Relaxed structures from a DFT study of a vacancy of Al next to a vacancy of O in LaAlO3 (R-3c)

They can include metastable forms and reference structures, such as a clean host or a free molecule. Learned potentials proposed many of the starting structures, and made any amorphous part.

A periodic cell (Al31La32O95, charge -1), relaxed in HSE06:
158
Lattice="0 0 -13.0697 0 -12.3752 4.3566 -10.7172 6.1876 4.3566" pbc="T T T"
Al -0.012 -6.191 -10.88
O -1.251 -7.095 -9.787
O -0.218 -4.639 -9.816
O -3.913 -2.437 -9.756
O -1.251 -2.139 -9.785
O -2.865 0.022 -9.832
O -6.611 2.182 -9.793
Al -5.342 -3.08 -8.701
O -1.429 -8.681 -7.682
La -2.704 -1.554 -7.657
O -6.755 0.594 -7.657
O -1.247 0.642 -7.719
O -9.484 5.198 -7.7
La -5.363 -6.18 -7.613
O -2.479 -6.191 -7.589
O -4.086 -4.032 -7.641
O -1.401 -3.664 -7.605
O -5.154 -1.571 -7.565
La -8.042 -1.54 -7.604
O -4.029 0.884 -7.611
O -7.83 3.064 -7.611
Al -0.056 -9.269 -6.548
Al -8.041 -4.638 -6.52
Al -2.681 -4.62 -6.528
Al -0.091 -0.087 -6.453
Al -5.34 -0.004 -6.526
Al -8.058 4.596 -6.546
O -1.353 -10.155 -5.504
O -5.546 -7.708 -5.478
O -0.241 -7.665 -5.497
O -8.226 -3.052 -5.504
O -2.89 -3.055 -5.482
O -5.524 1.569 -5.496
O -9.307 3.626 -5.498
O -3.974 -9.88 -5.404
La -8.032 -7.707 -5.442
La -2.711 -7.725 -5.45
O -3.937 -5.548 -5.443
O -6.618 -5.252 -5.439
O -1.266 -5.203 -5.412
La -10.699 -3.087 -5.436
La -5.386 -3.109 -5.428
O -6.609 -0.896 -5.431
O -1.257 -0.917 -5.419
O -9.295 -0.596 -5.42
O -3.919 -0.575 -5.406
La -8.024 1.532 -5.439
Al -2.67 -10.813 -4.378
Al -0.009 -6.164 -4.365
Al -10.703 3.1 -4.376
Al -5.341 3.079 -4.362
Al -5.372 -6.182 -4.346
Al -8.04 -1.555 -4.344
Al -2.695 -1.558 -4.344
La -5.353 -9.275 -3.264
O -4.099 -7.151 -3.309
O -6.792 -6.822 -3.265
O -1.423 -6.825 -3.271
O -10.55 -4.674 -3.257
O -5.163 -4.659 -3.262
La -2.701 -4.655 -3.25
O -6.786 -2.489 -3.307
O -1.445 -2.526 -3.301
O -9.471 -2.196 -3.274
O -4.116 -2.181 -3.283
La -10.702 -0.002 -3.266
La -5.387 -0.013 -3.254
O -4.087 2.106 -3.315
O -9.471 2.16 -3.28
O -6.771 2.434 -3.285
O -10.434 4.746 -3.309
O -2.482 -9.306 -3.239
O -2.48 -0.052 -3.216
O -7.869 -0.017 -3.243
La -8.052 -4.652 -3.023
Al -2.696 -7.724 -2.175
Al -5.341 -3.078 -2.198
Al -0.013 -3.084 -2.194
Al -8.037 1.535 -2.174
Al -2.676 1.53 -2.196
O -0.025 -10.776 -1.308
La -10.7 -6.178 -1.174
O -0.213 -1.51 -1.161
La -2.692 -10.799 -1.094
O -3.913 -8.674 -1.084
O -6.597 -8.357 -1.071
O -1.254 -8.331 -1.067
O -8.316 -6.314 -1.131
O -2.887 -6.17 -1.116
La -0.005 -6.183 -1.088
O -1.245 -4.012 -1.08
O -6.545 -3.927 -1.137
O -3.906 -3.682 -1.083
La -2.706 -1.552 -1.074
O -5.537 -1.498 -1.137
O -9.303 0.65 -1.082
O -3.929 0.649 -1.071
O -6.608 0.969 -1.061
La -10.695 3.047 -1.079
O -8.22 3.125 -1.122
La -5.349 3.08 -1.087
La -5.499 -6.103 -1.007
O -9.492 -3.68 -1.039
La -8.061 -1.721 -1.014
Al -2.693 -4.642 -0.002
Al -5.367 -0.013 0
Al -0.003 -0.001 -0.023
O -1.407 -9.991 0.99
La -7.954 -7.706 1.041
La -5.543 -3.183 1.03
La -10.697 -3.029 1.018
O -9.5 4.05 1.013
O -5.14 -7.802 1.139
La -2.669 -7.734 1.074
O -1.423 -5.594 1.061
O -4.105 -5.278 1.084
O -2.475 -3.123 1.125
La -0.009 -3.117 1.08
O -4.122 -0.968 1.071
O -9.488 -0.91 1.072
O -6.794 -0.644 1.078
O -1.436 -0.635 1.068
O -10.528 1.547 1.107
La -8.032 1.534 1.075
O -5.177 1.519 1.125
La -2.689 1.545 1.08
O -6.81 3.675 1.096
O -6.739 -5.667 1.191
O -7.959 -3.058 1.263
Al -5.339 -6.212 2.215
Al -2.701 -1.559 2.167
Al -8.055 -1.512 2.219
Al -5.375 3.091 2.184
O -9.219 -6.691 3.131
O -2.848 -9.252 3.19
La -7.975 -4.562 3.244
O -8.219 0.063 3.222
O -1.252 -11.411 3.272
O -3.906 -6.774 3.29
O -5.508 -4.607 3.269
La -2.695 -4.623 3.253
O -6.604 -2.114 3.336
La -5.354 0 3.252
O -9.292 2.53 3.272
O -6.541 -7.14 3.355
O -9.3 -2.348 3.363
Al -8.018 -7.725 4.341
Al -2.67 -7.723 4.344
Al -10.696 -3.075 4.342
Al -8.027 1.559 4.346
O -4.104 -8.379 5.428
O -9.466 -4.043 5.409
O -6.78 -3.734 5.435
O -9.458 0.901 5.434
La -10.706 -6.169 5.498
O -7.868 -6.208 5.462
O -10.569 -1.582 5.515
O -9.314 -5.553 7.601

A periodic cell (Al31La32O95, charge -2, net moment 1 μB), relaxed in HSE06:
158
Lattice="0 0 -13.0697 0 -12.3752 4.3566 -10.7172 6.1876 4.3566" pbc="T T T"
Al -0.006 -6.191 -10.883
O -1.233 -7.144 -9.797
O -0.209 -4.67 -9.773
O -3.902 -2.482 -9.771
O -1.233 -2.16 -9.818
O -2.876 -0.01 -9.787
Al -5.349 -3.088 -8.703
O -7.835 3.098 -7.655
O -9.491 5.228 -7.652
O -1.453 -8.661 -7.625
La -5.371 -6.178 -7.614
O -2.485 -6.168 -7.638
O -4.111 -4.013 -7.596
O -6.791 -3.694 -7.616
O -1.434 -3.662 -7.614
La -8.041 -1.556 -7.612
O -5.16 -1.536 -7.621
La -2.689 -1.547 -7.648
O -6.79 0.613 -7.61
O -1.382 0.635 -7.632
O -9.477 0.949 -7.621
O -4.09 0.943 -7.612
Al -8.048 4.596 -6.55
Al -0.049 -9.271 -6.549
Al -8.039 -4.641 -6.524
Al -2.679 -4.632 -6.53
Al -0.044 -0.051 -6.494
Al -5.347 -0.003 -6.529
O -1.307 -10.217 -5.482
O -3.914 -5.595 -5.451
O -6.591 -5.28 -5.482
O -1.236 -5.236 -5.459
O -9.274 -0.62 -5.462
O -3.898 -0.608 -5.459
O -9.292 3.609 -5.488
O -3.941 -9.9 -5.448
La -8.035 -7.71 -5.441
O -5.543 -7.748 -5.428
La -2.693 -7.738 -5.431
O -0.228 -7.713 -5.441
La -10.694 -3.102 -5.438
O -8.216 -3.092 -5.447
La -5.38 -3.112 -5.436
O -2.874 -3.099 -5.429
O -1.229 -0.958 -5.44
O -6.592 -0.942 -5.443
La -8.025 1.53 -5.433
O -5.531 1.527 -5.433
Al -2.677 -10.819 -4.365
Al -0.006 -6.18 -4.357
Al -2.682 -1.551 -4.353
Al -10.711 3.093 -4.367
Al -5.349 3.081 -4.357
Al -5.364 -6.185 -4.349
Al -8.038 -1.555 -4.347
La -5.35 -9.27 -3.259
O -2.478 -9.27 -3.285
O -4.117 -7.126 -3.264
O -6.796 -6.789 -3.266
O -1.452 -6.763 -3.261
O -10.559 -4.641 -3.3
O -5.155 -4.62 -3.318
La -2.692 -4.646 -3.256
O -6.799 -2.459 -3.265
O -1.453 -2.489 -3.256
O -9.491 -2.149 -3.279
O -4.123 -2.134 -3.275
La -10.707 -0.001 -3.258
O -7.863 0.022 -3.299
La -5.384 -0.004 -3.254
O -2.479 -0.002 -3.279
O -4.112 2.14 -3.263
O -6.796 2.488 -3.27
O -10.494 4.696 -3.317
O -9.495 2.164 -3.239
La -8.051 -4.644 -3.026
Al -2.685 -7.73 -2.176
Al -5.332 -3.074 -2.2
Al -0.005 -3.088 -2.185
Al -8.037 1.538 -2.173
Al -2.676 1.538 -2.187
O -6.511 -3.967 -1.151
La -2.671 -10.814 -1.097
O -0.121 -10.829 -1.137
O -3.902 -8.711 -1.092
O -6.58 -8.386 -1.111
O -1.242 -8.35 -1.095
O -8.262 -6.339 -1.107
La -10.645 -6.151 -1.097
O -2.881 -6.203 -1.066
La -0.009 -6.201 -1.092
O -1.225 -4.051 -1.086
O -9.441 -3.7 -1.114
O -3.876 -3.7 -1.123
La -2.69 -1.55 -1.072
O -0.2 -1.55 -1.101
O -5.534 -1.532 -1.086
O -9.273 0.587 -1.084
O -3.911 0.605 -1.083
O -6.585 0.944 -1.103
La -10.695 3.068 -1.089
O -8.22 3.076 -1.06
La -5.355 3.078 -1.092
La -5.489 -6.114 -1.015
La -8.059 -1.716 -1.01
Al -2.686 -4.642 -0.001
Al -5.362 -0.009 0.003
Al -0.002 -0.002 -0.011
La -7.99 -7.642 1.029
La -5.531 -3.178 1.027
La -10.625 -3.13 1.031
O -1.435 -9.909 1.053
O -5.146 -7.761 1.092
La -2.674 -7.732 1.075
O -1.44 -5.573 1.104
O -4.111 -5.239 1.093
O -2.475 -3.092 1.081
La -0.01 -3.099 1.089
O -9.51 -0.9 1.122
O -4.133 -0.943 1.107
O -6.802 -0.584 1.099
O -1.453 -0.605 1.072
La -8.039 1.544 1.077
La -2.681 1.539 1.09
O -10.53 1.574 1.064
O -5.17 1.556 1.077
O -6.818 3.701 1.131
O -9.497 4.062 1.057
O -6.73 -5.627 1.216
O -7.933 -3.002 1.187
Al -5.332 -6.21 2.214
Al -2.691 -1.555 2.173
Al -8.052 -1.513 2.216
Al -5.368 3.09 2.184
O -1.238 -11.444 3.24
O -9.236 -6.775 3.184
La -7.999 -4.608 3.163
O -9.271 2.495 3.244
O -2.859 -9.29 3.263
O -6.545 -7.169 3.337
O -3.892 -6.802 3.252
O -5.509 -4.646 3.316
La -2.691 -4.627 3.257
O -9.287 -2.44 3.326
O -6.592 -2.146 3.293
O -8.227 0.011 3.284
La -5.353 -0.011 3.256
O -6.594 2.134 3.269
Al -8.025 -7.731 4.351
Al -2.674 -7.73 4.352
Al -10.706 -3.084 4.354
Al -8.033 1.551 4.353
O -4.124 -8.334 5.442
O -7.869 -6.18 5.429
La -10.699 -6.168 5.467
O -9.487 -4.013 5.469
O -10.552 -1.538 5.452
O -9.295 -5.59 7.602

A periodic cell (Al31La32O95, charge -3), relaxed in HSE06:
158
Lattice="0 0 -13.0697 0 -12.3752 4.3566 -10.7172 6.1876 4.3566" pbc="T T T"
Al -0.005 -6.192 -10.885
O -0.205 -4.676 -9.774
O -3.904 -2.492 -9.776
O -1.236 -2.172 -9.832
O -2.881 -0.014 -9.787
Al -5.356 -3.093 -8.704
Al -0.003 -3.106 -8.725
O -7.84 3.099 -7.658
O -1.459 -8.662 -7.616
O -2.49 -6.176 -7.64
O -4.118 -4.019 -7.591
O -6.781 -3.682 -7.59
O -1.452 -3.691 -7.633
O -5.158 -1.531 -7.632
La -2.664 -1.54 -7.644
O -6.805 0.61 -7.601
O -1.451 0.642 -7.607
O -9.483 0.956 -7.618
O -4.125 0.957 -7.626
O -9.49 5.233 -7.645
Al -8.045 4.594 -6.554
Al -0.05 -9.273 -6.55
Al -8.038 -4.641 -6.524
Al -2.678 -4.638 -6.534
Al -5.351 -0.004 -6.534
O -1.303 -10.221 -5.473
O -3.937 -9.903 -5.461
O -6.586 -5.285 -5.484
O -1.229 -5.237 -5.468
O -1.222 -0.939 -5.457
O -9.271 -0.625 -5.47
O -3.898 -0.61 -5.47
O -9.291 3.616 -5.479
O -5.541 -7.754 -5.424
La -8.04 -7.713 -5.44
La -2.687 -7.743 -5.425
O -0.225 -7.718 -5.44
O -3.908 -5.598 -5.449
La -10.696 -3.11 -5.438
O -8.216 -3.101 -5.43
La -5.378 -3.111 -5.442
O -2.864 -3.098 -5.432
O -6.59 -0.953 -5.446
La -8.027 1.533 -5.427
O -5.537 1.518 -5.424
Al -2.689 -10.819 -4.364
Al -5.363 -6.186 -4.35
Al -0.006 -6.183 -4.357
Al -2.672 -1.54 -4.364
Al -5.357 3.081 -4.353
Al -8.04 -1.557 -4.348
La -5.351 -9.266 -3.255
O -2.497 -9.259 -3.293
O -4.123 -7.119 -3.257
O -6.795 -6.792 -3.274
O -1.466 -6.745 -3.263
O -10.57 -4.638 -3.308
O -5.155 -4.614 -3.326
La -2.688 -4.639 -3.261
O -6.799 -2.455 -3.261
O -1.444 -2.474 -3.258
O -9.497 -2.143 -3.284
O -4.118 -2.128 -3.278
La -10.711 -0.002 -3.252
O -7.861 0.023 -3.308
La -5.384 -0.002 -3.255
O -2.479 0.011 -3.292
O -4.12 2.144 -3.251
O -6.799 2.485 -3.267
O -10.553 4.631 -3.301
O -9.5 2.151 -3.236
La -8.056 -4.646 -3.034
Al -2.686 -7.73 -2.177
Al -5.331 -3.073 -2.202
Al -0.001 -3.092 -2.183
Al -8.038 1.537 -2.174
Al -2.676 1.541 -2.184
O -6.507 -3.97 -1.156
La -2.654 -10.823 -1.105
O -0.154 -10.835 -1.063
O -3.905 -8.715 -1.09
O -6.579 -8.396 -1.12
O -1.246 -8.353 -1.097
O -8.226 -6.339 -1.118
O -2.88 -6.207 -1.06
La -0.012 -6.206 -1.098
O -1.227 -4.056 -1.093
O -9.43 -3.708 -1.139
O -3.874 -3.703 -1.13
O -0.196 -1.562 -1.088
O -5.532 -1.537 -1.08
La -2.684 -1.549 -1.074
O -9.265 0.571 -1.085
O -3.907 0.594 -1.084
O -6.579 0.935 -1.11
La -10.694 3.104 -1.105
La -5.365 3.078 -1.098
La -10.61 -6.127 -1.03
La -5.497 -6.116 -1.015
La -8.065 -1.722 -1.005
O -8.216 3.054 -1.041
Al -2.686 -4.644 -0.003
Al -5.363 -0.011 0.004
Al -0.005 -0.005 -0.006
Al -8.027 4.633 0.005
La -8.033 -7.588 1.027
La -10.608 -3.183 1.044
La -5.529 -3.181 1.031
O -1.473 -0.611 1.05
O -1.444 -9.879 1.082
O -5.147 -7.756 1.088
La -2.68 -7.73 1.073
O -1.441 -5.57 1.106
O -4.104 -5.238 1.097
O -2.479 -3.092 1.072
La -0.013 -3.09 1.095
O -9.512 -0.895 1.13
O -4.141 -0.943 1.113
O -6.803 -0.573 1.104
La -8.047 1.542 1.075
La -2.677 1.531 1.093
O -10.532 1.575 1.061
O -5.168 1.56 1.068
O -6.814 3.703 1.134
O -9.482 4.046 1.09
O -6.708 -5.613 1.205
O -7.925 -2.987 1.167
Al -10.69 -6.183 2.156
Al -5.33 -6.21 2.214
Al -2.689 -1.555 2.172
Al -8.055 -1.515 2.215
Al -5.366 3.089 2.181
La -8.041 -4.643 3.103
O -1.237 -11.45 3.233
O -9.26 -6.842 3.246
O -9.272 2.48 3.248
O -2.87 -9.299 3.281
O -6.557 -7.168 3.328
O -1.234 -7.152 3.27
O -3.894 -6.807 3.25
O -5.512 -4.653 3.321
La -2.693 -4.626 3.259
O -9.291 -2.457 3.317
O -6.594 -2.15 3.29
O -8.231 0 3.296
La -5.354 -0.017 3.259
O -6.594 2.127 3.269
Al -2.68 -7.736 4.356
Al -10.712 -3.084 4.363
Al -8.038 1.546 4.357
O -4.131 -8.327 5.444
La -10.691 -6.173 5.436
O -7.869 -6.18 5.434
O -10.548 -1.528 5.44
La -5.379 -6.175 5.451
O -9.489 -4.001 5.49
La -8.041 -1.568 5.454
O -9.291 -5.596 7.608

A periodic cell (Al31La32O95, charge -1), relaxed in DD-r2SCAN (22.6% exact exchange):
158
Lattice="0 0 -13.0462 0 -12.3347 4.3487 -10.6821 6.1673 4.3487" pbc="T T T"
Al -0.011 -6.173 -10.861
O -1.275 -7.039 -9.781
O -0.185 -4.624 -9.801
O -3.929 -2.399 -9.753
O -1.272 -2.164 -9.753
O -2.822 0.022 -9.814
Al -5.323 -3.073 -8.685
O -1.394 -8.619 -7.677
O -6.703 0.622 -7.653
O -1.21 0.674 -7.713
O -9.424 5.213 -7.691
La -5.341 -6.162 -7.598
O -2.499 -6.173 -7.574
O -4.043 -3.986 -7.637
O -6.728 -3.758 -7.609
O -1.367 -3.687 -7.582
O -5.165 -1.569 -7.553
La -2.694 -1.554 -7.644
La -8.013 -1.536 -7.59
O -3.983 0.841 -7.587
O -7.836 3.05 -7.597
Al -0.053 -9.242 -6.537
Al -8.013 -4.625 -6.507
Al -2.669 -4.608 -6.515
Al -5.321 -0.007 -6.514
Al -8.029 4.577 -6.536
Al -0.092 -0.08 -6.443
O -1.377 -10.084 -5.502
O -5.497 -7.684 -5.472
O -0.2 -7.644 -5.486
O -8.17 -3.046 -5.49
O -2.845 -3.048 -5.472
O -5.471 1.559 -5.484
O -9.299 3.649 -5.494
O -3.988 -9.885 -5.382
La -8.005 -7.689 -5.435
La -2.697 -7.704 -5.439
O -3.95 -5.497 -5.442
O -6.623 -5.263 -5.41
O -1.285 -5.221 -5.393
La -10.666 -3.082 -5.429
La -5.364 -3.099 -5.419
O -6.617 -0.862 -5.434
O -1.281 -0.88 -5.424
O -9.291 -0.627 -5.398
O -3.937 -0.613 -5.385
La -8 1.526 -5.43
Al -2.659 -10.78 -4.37
Al -0.006 -6.147 -4.357
Al -10.665 3.088 -4.368
Al -5.322 3.067 -4.355
Al -5.351 -6.165 -4.337
Al -8.012 -1.553 -4.336
Al -2.684 -1.555 -4.337
La -5.335 -9.244 -3.257
O -4.058 -7.099 -3.312
O -6.74 -6.841 -3.254
O -1.391 -6.839 -3.258
O -10.55 -4.659 -3.256
O -6.73 -2.451 -3.315
O -1.409 -2.483 -3.306
O -9.408 -2.226 -3.256
O -4.07 -2.214 -3.265
La -10.664 -0.005 -3.26
O -4.047 2.133 -3.315
O -9.41 2.179 -3.288
O -6.722 2.391 -3.27
O -10.422 4.728 -3.297
O -2.506 -9.28 -3.23
O -5.173 -4.65 -3.248
La -2.69 -4.64 -3.244
O -2.503 -0.05 -3.216
O -7.87 -0.023 -3.233
La -5.365 -0.015 -3.247
La -8.023 -4.639 -3.041
Al -2.687 -7.701 -2.17
Al -5.321 -3.071 -2.193
Al -0.012 -3.076 -2.19
Al -8.009 1.525 -2.169
Al -2.666 1.524 -2.191
O -0.003 -10.747 -1.29
La -10.65 -6.155 -1.17
O -0.176 -1.509 -1.157
La -2.688 -10.766 -1.088
O -3.927 -8.612 -1.088
O -6.6 -8.371 -1.063
O -1.276 -8.339 -1.055
O -8.247 -6.295 -1.13
La -0.006 -6.163 -1.086
O -2.841 -6.15 -1.116
O -1.27 -3.963 -1.088
O -6.549 -3.887 -1.145
O -3.922 -3.701 -1.064
La -2.695 -1.551 -1.072
O -5.486 -1.495 -1.135
O -9.301 0.687 -1.088
O -3.942 0.677 -1.081
La -10.661 3.035 -1.079
O -8.163 3.115 -1.124
La -5.332 3.066 -1.082
La -5.494 -6.084 -1.006
O -9.482 -3.711 -1.036
La -8.033 -1.73 -1.012
O -6.612 0.934 -1.048
Al -2.685 -4.628 -0.001
Al -5.348 -0.015 0
Al -0.003 -0.004 -0.023
O -1.374 -9.987 1.006
La -7.925 -7.691 1.043
O -1.392 -5.546 1.05
La -5.519 -3.174 1.033
La -10.657 -3.021 1.023
O -9.44 4.001 1.021
O -5.157 -7.777 1.137
La -2.664 -7.706 1.073
O -4.067 -5.299 1.091
O -2.497 -3.116 1.126
La -0.009 -3.104 1.078
O -9.425 -0.875 1.062
O -4.076 -0.929 1.059
O -6.742 -0.678 1.087
O -1.401 -0.672 1.074
O -10.525 1.538 1.108
La -8.005 1.526 1.073
O -5.188 1.512 1.123
La -2.678 1.536 1.077
O -6.76 3.689 1.083
O -6.705 -5.623 1.189
O -7.96 -3.052 1.261
Al -5.322 -6.194 2.214
Al -2.688 -1.555 2.165
Al -8.029 -1.51 2.215
Al -5.355 3.077 2.181
O -9.212 -6.699 3.14
O -2.808 -9.226 3.19
La -7.945 -4.555 3.24
La -2.683 -4.613 3.248
La -5.335 -0.003 3.247
O -8.158 0.057 3.219
O -1.273 -11.412 3.273
O -6.544 -7.087 3.342
O -3.919 -6.787 3.295
O -5.458 -4.595 3.264
O -9.299 -2.313 3.343
O -6.608 -2.142 3.338
O -6.617 2.208 3.261
O -9.287 2.484 3.275
Al -7.989 -7.702 4.334
Al -2.659 -7.701 4.337
Al -10.661 -3.067 4.336
Al -8 1.55 4.338
O -4.062 -8.387 5.429
O -9.406 -4.002 5.391
O -9.399 0.864 5.434
La -10.668 -6.152 5.481
O -7.868 -6.192 5.458
O -10.56 -1.578 5.505
O -9.306 -5.504 7.583

A periodic cell (Al31La32O95, charge -2, net moment 1 μB), relaxed in DD-r2SCAN (22.6% exact exchange):
158
Lattice="0 0 -13.0462 0 -12.3347 4.3487 -10.6821 6.1673 4.3487" pbc="T T T"
Al -0.008 -6.168 -10.863
O -1.25 -7.086 -9.779
O -0.177 -4.649 -9.759
O -3.911 -2.445 -9.758
O -1.25 -2.179 -9.795
O -2.837 -0.006 -9.77
Al -5.334 -3.076 -8.688
O -1.431 -8.6 -7.613
La -5.352 -6.156 -7.6
O -2.512 -6.146 -7.621
O -4.081 -3.969 -7.584
O -6.754 -3.709 -7.601
O -1.412 -3.677 -7.598
La -8.016 -1.547 -7.598
O -5.177 -1.53 -7.607
La -2.681 -1.541 -7.634
O -6.75 0.643 -7.599
O -1.36 0.663 -7.621
O -9.43 0.917 -7.607
O -4.06 0.91 -7.598
O -7.847 3.087 -7.638
O -9.445 5.243 -7.636
Al -0.05 -9.238 -6.538
Al -8.014 -4.623 -6.512
Al -2.671 -4.615 -6.518
Al -5.332 -0.001 -6.518
Al -0.048 -0.044 -6.481
Al -8.023 4.583 -6.539
O -1.323 -10.149 -5.472
O -6.59 -5.283 -5.463
O -9.278 3.633 -5.475
O -3.949 -9.894 -5.436
La -8.011 -7.686 -5.432
O -5.495 -7.717 -5.423
La -2.683 -7.71 -5.421
O -0.193 -7.686 -5.432
O -3.921 -5.544 -5.441
O -1.252 -5.246 -5.446
La -10.665 -3.089 -5.43
O -8.162 -3.08 -5.435
La -5.363 -3.096 -5.426
O -2.832 -3.086 -5.421
O -6.592 -0.907 -5.437
O -1.246 -0.921 -5.432
O -9.264 -0.642 -5.448
O -3.909 -0.635 -5.446
La -8.003 1.53 -5.424
O -5.481 1.524 -5.424
Al -2.67 -10.782 -4.357
Al -10.677 3.086 -4.359
Al -5.348 -6.163 -4.34
Al -0.007 -6.158 -4.349
Al -8.014 -1.547 -4.34
Al -2.675 -1.544 -4.345
Al -5.333 3.074 -4.35
La -5.335 -9.238 -3.254
O -2.509 -9.24 -3.276
O -4.089 -7.073 -3.26
O -6.759 -6.799 -3.264
O -1.432 -6.771 -3.257
O -10.561 -4.622 -3.297
O -5.172 -4.608 -3.304
O -6.756 -2.421 -3.267
O -1.43 -2.448 -3.252
O -9.442 -2.168 -3.271
O -4.091 -2.157 -3.268
La -10.672 0.001 -3.252
O -7.869 0.02 -3.288
O -2.508 0.001 -3.273
O -4.083 2.165 -3.258
O -6.757 2.451 -3.264
O -10.49 4.682 -3.305
La -2.684 -4.631 -3.249
La -5.365 -0.003 -3.248
O -9.445 2.185 -3.239
La -8.026 -4.627 -3.042
Al -2.679 -7.703 -2.171
Al -5.317 -3.062 -2.196
Al -0.007 -3.076 -2.181
Al -8.013 1.534 -2.169
Al -2.669 1.536 -2.182
O -6.513 -3.922 -1.152
La -2.669 -10.775 -1.094
O -0.096 -10.791 -1.131
O -3.909 -8.65 -1.088
O -6.578 -8.388 -1.109
O -1.256 -8.349 -1.092
O -8.201 -6.313 -1.109
O -2.837 -6.178 -1.067
La -0.012 -6.176 -1.089
La -10.603 -6.122 -1.093
O -1.243 -4.004 -1.085
O -9.425 -3.715 -1.117
O -3.888 -3.712 -1.113
O -5.482 -1.522 -1.088
La -2.684 -1.544 -1.07
O -0.167 -1.543 -1.098
O -9.265 0.623 -1.083
O -3.918 0.635 -1.082
O -6.583 0.918 -1.097
La -10.664 3.061 -1.088
O -8.165 3.073 -1.064
La -5.341 3.071 -1.088
La -5.484 -6.087 -1.015
La -8.033 -1.716 -1.011
Al -2.68 -4.625 0
Al -5.347 -0.007 0.002
Al -0.004 0 -0.01
La -7.965 -7.62 1.032
La -5.512 -3.166 1.03
La -10.591 -3.118 1.033
O -1.414 -9.902 1.055
O -5.165 -7.733 1.091
La -2.67 -7.703 1.073
O -1.419 -5.524 1.099
O -4.081 -5.251 1.095
O -2.5 -3.08 1.082
La -0.012 -3.085 1.088
O -9.46 -0.865 1.118
O -4.1 -0.905 1.102
O -6.764 -0.612 1.096
O -1.431 -0.629 1.073
La -8.015 1.538 1.074
La -2.675 1.535 1.088
O -10.532 1.569 1.066
O -5.188 1.551 1.078
O -6.779 3.716 1.124
O -9.449 4.021 1.058
O -6.698 -5.583 1.214
O -7.937 -2.993 1.189
Al -5.318 -6.188 2.211
Al -8.028 -1.506 2.212
Al -2.682 -1.547 2.171
Al -5.352 3.082 2.18
O -1.254 -11.435 3.235
O -9.228 -6.776 3.187
La -7.978 -4.593 3.162
O -9.262 2.458 3.24
O -2.817 -9.257 3.258
O -6.545 -7.115 3.327
O -3.9 -6.807 3.251
O -5.462 -4.629 3.31
La -2.683 -4.61 3.252
O -9.277 -2.399 3.32
O -6.589 -2.164 3.289
O -8.167 0.014 3.277
La -5.337 -0.007 3.251
O -6.593 2.163 3.263
Al -8.001 -7.704 4.344
Al -2.667 -7.703 4.345
Al -10.674 -3.072 4.347
Al -8.008 1.548 4.345
O -4.094 -8.335 5.433
O -7.873 -6.16 5.423
O -10.551 -1.533 5.446
La -10.667 -6.149 5.455
O -9.439 -3.973 5.456
O -9.281 -5.541 7.592
